Relaxed surfaces of TiMoC2 (P63/mmc)

Miller indices refer to the conventional cell with roughly a = 3.0 Å, c = 20.9 Å. A slab's termination, or an adsorbate's site, needn't be the most stable one. Unless it was free, the lattice is the bulk crystal's, which may come from another functional.

A (10-10) slab (32 C, 16 Mo and 16 Ti atoms), relaxed in r2SCAN:
64
Lattice="2.9994 0 0 0 20.8398 0 0 0 27.6879" pbc="T T F"
Mo 0 3.797 7.59
Mo 0 6.623 7.59
C 1.5 2.518 8.19
C 1.5 7.902 8.19
C 1.5 5.21 8.319
Ti 0 1.282 9.149
Ti 0 9.137 9.149
C 1.5 0.009 9.887
C 1.5 10.41 9.887
Mo 1.5 3.808 10
Mo 1.5 6.612 10
C 0 2.52 10.823
C 0 7.9 10.823
Ti 0 11.636 10.832
Ti 0 19.624 10.832
C 0 5.21 10.871
C 1.5 12.934 11.591
C 1.5 18.326 11.591
Ti 1.5 1.27 11.703
Ti 1.5 9.15 11.703
C 1.5 15.63 11.999
C 0 10.432 12.524
Mo 0 14.222 12.512
Mo 0 17.038 12.512
C 0 20.828 12.524
Mo 0 3.803 12.577
Mo 0 6.617 12.577
C 1.5 2.527 13.444
C 1.5 5.21 13.4
C 1.5 7.893 13.444
Ti 1.5 11.682 13.403
Ti 1.5 19.578 13.403
C 0 12.947 14.244
C 0 18.312 14.244
Ti 0 1.262 14.285
Ti 0 9.158 14.285
C 0 15.63 14.287
Mo 1.5 14.223 15.111
Mo 1.5 17.037 15.111
C 1.5 0.012 15.164
Mo 1.5 3.802 15.176
Mo 1.5 6.618 15.176
C 1.5 10.408 15.164
C 0 5.21 15.689
Ti 0 11.69 15.984
Ti 0 19.57 15.984
C 0 2.514 16.097
C 0 7.906 16.097
C 1.5 15.63 16.817
Ti 1.5 1.216 16.856
Ti 1.5 9.204 16.856
C 1.5 12.94 16.865
C 1.5 18.32 16.865
Mo 0 14.228 17.688
Mo 0 17.032 17.688
C 0 10.429 17.8
C 0 20.83 17.8
Ti 1.5 11.702 18.539
Ti 1.5 19.557 18.539
C 0 15.63 19.369
C 0 12.938 19.498
C 0 18.322 19.498
Mo 1.5 14.216 20.098
Mo 1.5 17.043 20.098

A (10-12) slab (40 C, 20 Mo and 20 Ti atoms), relaxed in r2SCAN:
80
Lattice="2.9994 0 0 0 21.4776 0 0 0 29.3714" pbc="T T F"
C 1.5 7.124 7.509
Mo 1.5 2.987 8.169
C 0 1.606 8.54
Ti 0 8.311 8.505
Mo 1.5 5.828 8.835
Ti 1.5 0.194 9.171
C 0 4.176 9.181
C 1.5 9.422 9.525
C 0 20.25 9.593
C 0 6.806 9.938
Ti 1.5 18.863 10.219
C 0 14.592 10.422
Mo 0 2.446 10.568
Ti 0 10.412 10.689
Mo 1.5 13.298 10.719
C 0 17.399 10.662
Ti 1.5 7.818 11.049
C 1.5 0.999 11.08
Mo 1.5 16.005 11.24
Mo 0 5.146 11.311
Ti 0 21.056 11.652
C 1.5 3.583 11.771
C 1.5 11.507 11.826
C 0 8.876 12.123
C 1.5 19.612 12.142
C 1.5 6.181 12.434
C 1.5 14.084 12.638
Ti 0 18.189 12.718
Mo 1.5 1.809 13.099
Mo 0 12.518 13.075
C 1.5 16.73 13.204
Ti 1.5 9.895 13.267
C 0 0.37 13.627
Ti 0 7.215 13.573
Mo 1.5 4.53 13.794
Mo 0 15.279 13.759
Ti 1.5 20.41 14.163
C 0 2.949 14.276
C 0 10.889 14.435
C 1.5 8.226 14.686
C 0 18.964 14.686
C 0 5.562 14.936
C 0 13.502 15.095
Ti 1.5 17.519 15.209
Mo 0 1.172 15.613
Mo 1.5 11.921 15.577
C 0 16.081 15.744
Ti 0 9.236 15.798
Ti 1.5 6.556 16.104
C 1.5 21.199 16.168
Mo 0 3.933 16.296
Mo 1.5 14.642 16.272
C 1.5 2.368 16.734
Ti 0 19.739 16.654
C 1.5 10.27 16.937
C 0 7.575 17.248
C 1.5 18.317 17.229
C 1.5 4.944 17.546
C 1.5 12.868 17.6
Ti 0 16.873 17.72
Mo 1.5 0.446 18.131
Mo 0 11.305 18.061
Ti 1.5 8.633 18.322
C 1.5 15.452 18.291
Mo 1.5 3.153 18.652
Ti 0 6.039 18.682
C 0 20.53 18.709
Mo 0 14.005 18.804
C 0 1.859 18.949
Ti 1.5 19.065 19.152
C 0 9.645 19.433
C 1.5 7.029 19.846
C 0 17.679 19.778
C 0 12.275 20.19
Ti 1.5 16.257 20.2
Mo 1.5 10.623 20.536
C 0 14.845 20.831
Ti 0 8.14 20.866
Mo 1.5 13.464 21.203
C 1.5 9.327 21.863

A (10-11) slab (32 C, 16 Mo and 16 Ti atoms), relaxed in r2SCAN with the first 29 atoms held:
64
Lattice="2.9994 0 0 1.4997 21.0011 0 0 0 27.8605" pbc="T T F"
C 1.5 14.974 11.745
C 1.5 1.771 11.845
C 2.999 9.697 11.96
C 1.5 17.623 12.076
C 1.5 4.42 12.175
Mo 2.999 13.48 12.432
Ti 2.999 0.401 12.547
C 1.5 7.069 12.505
Mo 2.999 16.255 12.778
Ti 1.5 10.848 12.976
C 2.999 20.037 13.249
Ti 2.999 8.225 13.522
Mo 1.5 2.819 13.721
C 2.999 12.004 13.993
Ti 1.5 18.672 13.952
Mo 1.5 5.593 14.066
C 2.999 14.653 14.323
C 2.999 1.45 14.423
C 1.5 9.376 14.538
C 2.999 17.302 14.653
C 2.999 4.099 14.753
Mo 1.5 13.159 15.009
Ti 1.5 0.08 15.124
C 2.999 6.748 15.083
Mo 1.5 15.933 15.355
Ti 2.999 10.527 15.554
C 1.5 19.716 15.827
Ti 1.5 7.904 16.1
Mo 2.999 2.497 16.298
C 1.5 7.478 7.543
Ti 2.999 8.788 8.421
Mo 1.5 3.382 8.691
Mo 1.5 6.325 8.992
C 2.999 2.057 9.236
C 1.5 9.994 9.31
C 2.999 4.698 9.536
Ti 1.5 0.717 10.038
C 2.999 7.417 9.983
Ti 2.999 11.105 10.427
C 1.5 20.354 10.628
Ti 1.5 8.55 10.974
Mo 2.999 3.14 11.143
C 1.5 12.298 11.37
Ti 2.999 19.026 11.43
Mo 2.999 5.914 11.526
Mo 2.999 5.195 16.509
Ti 2.999 18.347 16.508
C 1.5 11.657 16.586
C 1.5 14.334 16.877
C 1.5 1.127 17.04
C 1.5 3.941 16.981
C 2.999 9.03 17.162
C 1.5 17.001 17.244
Mo 2.999 12.831 17.565
Ti 1.5 20.715 17.66
Mo 2.999 15.621 17.908
Ti 1.5 10.212 18.078
C 2.999 19.399 18.451
Ti 1.5 18.031 19.046
C 2.999 11.318 19.185
C 2.999 14.019 19.408
Mo 1.5 12.524 19.945
C 2.999 16.691 19.851
Mo 1.5 15.34 20.295

A (20-21) slab (64 C, 32 Mo and 32 Ti atoms), relaxed in r2SCAN with the first 67 atoms held:
128
Lattice="2.9994 0 0 1.4997 41.7604 0 0 0 28.6639" pbc="T T F"
Mo 2.999 6.272 11.592
Ti 1.5 21.795 11.692
C 2.999 10.077 11.829
Ti 2.999 40.118 11.966
Mo 2.999 13.881 12.066
C 1.5 2.159 12.203
Mo 2.999 16.672 12.24
Ti 1.5 29.665 12.182
C 1.5 4.823 12.369
C 1.5 33.466 12.419
C 1.5 7.487 12.535
C 2.999 20.476 12.477
C 1.5 36.13 12.585
Mo 2.999 24.281 12.714
Ti 1.5 11.288 12.772
C 1.5 38.794 12.751
Mo 2.999 27.072 12.888
Ti 2.999 0.834 12.988
C 2.999 30.876 13.125
Ti 1.5 19.157 13.262
Mo 2.999 34.68 13.362
Ti 2.999 8.704 13.478
C 1.5 22.958 13.499
Mo 2.999 37.471 13.536
C 2.999 12.505 13.715
C 1.5 25.622 13.665
C 1.5 28.286 13.831
C 2.999 41.276 13.773
C 2.999 15.169 13.881
Mo 1.5 3.32 14.01
C 2.999 17.833 14.047
Ti 1.5 32.087 14.068
Mo 1.5 6.111 14.184
Ti 2.999 21.634 14.284
C 1.5 9.915 14.421
Ti 1.5 39.957 14.559
Mo 1.5 13.719 14.659
C 2.999 1.997 14.796
Mo 1.5 16.51 14.833
Ti 2.999 29.503 14.775
C 2.999 4.661 14.962
C 2.999 33.304 15.012
C 2.999 7.325 15.128
C 1.5 20.315 15.07
C 2.999 35.968 15.178
Mo 1.5 24.119 15.307
C 2.999 38.632 15.344
Ti 2.999 11.126 15.365
Mo 1.5 26.91 15.481
Ti 1.5 0.673 15.581
C 1.5 30.714 15.718
Ti 2.999 18.996 15.855
Mo 1.5 34.519 15.955
Ti 1.5 8.542 16.071
C 2.999 22.797 16.092
Mo 1.5 37.31 16.129
C 1.5 12.343 16.308
C 2.999 25.461 16.258
C 2.999 28.125 16.424
C 1.5 41.114 16.366
C 1.5 15.007 16.474
Mo 2.999 3.158 16.603
C 1.5 17.671 16.64
Ti 2.999 31.926 16.661
Mo 2.999 5.949 16.777
Ti 1.5 21.472 16.877
C 2.999 9.753 17.014
C 1.5 7.596 7.538
Mo 2.999 24.577 7.743
Mo 2.999 27.411 7.923
Ti 2.999 8.954 8.339
C 1.5 23.258 8.264
C 1.5 25.948 8.551
C 1.5 28.656 8.605
Mo 1.5 3.567 8.954
Mo 1.5 6.53 9.053
Ti 2.999 21.962 9.149
C 1.5 10.207 9.157
C 2.999 2.279 9.58
Ti 2.999 29.83 9.644
C 2.999 4.936 9.708
C 1.5 20.644 9.824
C 2.999 7.682 9.977
Mo 1.5 24.438 10.144
Ti 2.999 11.386 10.204
Mo 1.5 27.243 10.319
Ti 1.5 0.99 10.461
C 1.5 31.06 10.485
Ti 2.999 19.365 10.704
Ti 1.5 8.868 10.909
C 2.999 23.1 10.888
C 1.5 12.637 11.047
C 2.999 25.785 11.096
C 1.5 41.414 11.116
C 2.999 28.475 11.223
Mo 2.999 3.48 11.414
C 1.5 18.023 11.393
Ti 2.999 32.207 11.522
C 1.5 15.305 11.63
Ti 2.999 39.787 17.13
C 1.5 4.703 17.245
Mo 2.999 13.556 17.232
Ti 1.5 29.383 17.322
C 1.5 1.848 17.416
Mo 2.999 16.355 17.407
C 1.5 33.117 17.62
C 2.999 20.177 17.729
C 1.5 35.807 17.747
Ti 1.5 10.985 17.886
C 1.5 38.491 17.948
Ti 2.999 0.458 18.133
Ti 1.5 18.835 18.388
C 2.999 30.533 18.359
Mo 2.999 34.35 18.524
Mo 2.999 37.155 18.697
C 2.999 12.139 18.933
C 2.999 14.848 19.008
C 2.999 40.965 19.002
Ti 1.5 31.763 19.199
C 2.999 17.546 19.276
Mo 1.5 13.386 19.628
Ti 1.5 39.628 19.683
Mo 1.5 16.227 19.806
C 2.999 32.939 20.239
C 2.999 35.649 20.293
C 2.999 38.345 20.57
Mo 1.5 34.185 20.92
Mo 1.5 37.021 21.096

A (20-23) slab (64 C, 32 Mo and 32 Ti atoms), relaxed in r2SCAN with the first 64 atoms held:
128
Lattice="2.9994 0 0 1.4997 42.4018 0 0 0 28.2969" pbc="T T F"
C 1.5 11.944 11.688
Ti 1.5 31.814 11.88
C 1.5 4.007 11.966
Mo 2.999 37.223 12.01
C 2.999 9.288 12.072
Ti 2.999 18.602 12.052
Mo 1.5 23.754 12.135
Ti 1.5 42.375 12.093
C 1.5 14.568 12.179
Ti 2.999 29.163 12.265
C 1.5 6.631 12.457
Mo 1.5 26.503 12.649
C 1.5 17.192 12.669
C 2.999 40.97 12.711
Mo 2.999 13.035 12.773
C 2.999 22.346 12.752
C 2.999 32.906 12.965
Ti 1.5 10.374 13.157
C 2.999 24.97 13.243
Mo 2.999 15.783 13.287
C 1.5 30.25 13.349
Ti 1.5 39.565 13.329
Mo 1.5 2.315 13.411
Ti 1.5 20.935 13.369
Ti 2.999 7.723 13.542
C 2.999 35.53 13.456
C 2.999 27.593 13.733
Mo 1.5 5.063 13.925
C 2.999 38.154 13.946
C 2.999 0.906 14.029
C 2.999 19.53 13.987
Mo 1.5 33.997 14.05
C 2.999 11.467 14.242
Ti 2.999 31.337 14.433
C 2.999 3.53 14.519
C 1.5 8.81 14.626
Ti 1.5 18.125 14.606
Mo 1.5 36.745 14.564
Ti 2.999 41.897 14.646
C 2.999 14.091 14.732
Mo 2.999 23.277 14.688
Ti 1.5 28.686 14.818
C 2.999 6.154 15.01
C 2.999 16.714 15.223
Mo 2.999 26.026 15.202
Mo 1.5 12.557 15.326
C 1.5 21.868 15.306
C 1.5 40.492 15.264
C 1.5 32.429 15.518
Ti 2.999 9.897 15.71
Mo 1.5 15.306 15.84
C 1.5 24.492 15.796
Ti 2.999 20.458 15.923
C 2.999 29.772 15.902
Ti 2.999 39.087 15.882
Mo 2.999 1.837 15.965
C 1.5 35.053 16.009
Ti 1.5 7.246 16.095
C 1.5 27.116 16.287
Mo 2.999 4.586 16.479
C 1.5 19.053 16.541
C 1.5 37.677 16.499
C 1.5 0.429 16.582
Mo 2.999 33.519 16.603
C 1.5 7.36 7.534
Mo 1.5 3.191 8.424
Ti 2.999 8.609 8.49
C 2.999 28.335 8.789
C 2.999 1.831 8.878
Mo 1.5 6.114 8.904
C 2.999 4.452 9.348
C 1.5 9.764 9.459
Ti 1.5 0.442 9.592
Mo 2.999 24.145 9.702
Ti 1.5 29.581 9.747
C 2.999 7.138 9.961
C 1.5 41.448 10.108
C 1.5 22.789 10.165
Mo 2.999 27.079 10.155
Ti 2.999 10.796 10.641
C 1.5 25.412 10.619
C 2.999 30.735 10.727
Ti 2.999 40.077 10.822
Mo 2.999 2.792 10.851
Ti 2.999 21.399 10.88
Ti 1.5 8.206 11.018
C 1.5 28.105 11.211
C 1.5 35.825 11.244
C 1.5 38.635 11.348
C 1.5 1.373 11.446
Mo 2.999 5.538 11.411
C 1.5 19.992 11.364
Mo 2.999 34.543 11.638
C 1.5 3.292 16.792
C 1.5 10.961 16.808
Ti 1.5 30.866 16.959
Ti 2.999 17.637 17.136
Mo 2.999 36.27 17.118
Ti 1.5 41.375 17.144
C 2.999 8.302 17.227
C 1.5 13.614 17.262
Mo 1.5 22.716 17.256
Ti 2.999 28.288 17.41
Mo 1.5 25.448 17.609
C 1.5 16.25 17.791
Mo 2.999 12.07 17.856
C 2.999 21.347 17.913
C 2.999 40.021 17.86
C 2.999 24.169 18.004
C 2.999 31.928 18.034
Ti 1.5 9.427 18.211
Mo 2.999 14.831 18.37
Ti 1.5 19.907 18.438
Ti 1.5 38.612 18.37
C 1.5 29.322 18.535
C 2.999 34.619 18.63
C 2.999 18.555 19.147
Mo 1.5 32.963 19.087
C 2.999 37.24 19.09
C 2.999 10.46 19.382
Ti 2.999 30.485 19.515
Mo 1.5 35.882 19.552
Ti 1.5 17.159 19.654
C 2.999 13.14 19.768
Mo 1.5 11.616 20.215
C 2.999 15.775 20.378
C 1.5 31.716 20.462
Mo 1.5 14.402 20.737
